Relaxed surfaces of BaNi9 (P-3)

Miller indices refer to the conventional cell with roughly a = 4.2 Å, c = 29.1 Å. A slab's termination, or an adsorbate's site, needn't be the most stable one. Unless it was free, the lattice is the bulk crystal's, which may come from another functional.

A (0001) slab (3 Ba and 27 Ni atoms, net moment 19 μB), relaxed in r2SCAN with the first 24 atoms held:
30
Lattice="4.2561 0 0 -2.1281 3.6859 0 0 0 40.9338" pbc="T T F"
Ni 0.673 1.229 14.431
Ni -1.4 2.488 14.431
Ni 0.727 3.655 14.431
Ni 0 0 16.44
Ni 2.128 1.229 16.418
Ni 0 2.457 16.44
Ni 1.42 0.002 18.438
Ni 3.544 1.228 18.438
Ni 1.42 2.455 18.438
Ni 2.837 0.001 20.447
Ni 0.71 1.229 20.447
Ni 2.837 2.457 20.447
Ni 0 0 22.457
Ni 2.128 1.229 22.455
Ni 0 2.457 22.459
Ni -0.709 1.229 24.467
Ni 1.418 2.457 24.467
Ni -0.709 3.685 24.467
Ni 0.708 1.231 26.476
Ni -1.416 2.457 26.476
Ni 0.708 3.684 26.476
Ni 0 0 28.474
Ni 2.128 1.229 28.474
Ni 0 2.457 28.496
Ba 0 0 7.934
Ba 2.128 1.229 11.873
Ni 1.398 0.035 30.488
Ni 3.526 1.193 30.488
Ni 1.46 2.457 30.488
Ba 0 2.457 32.966
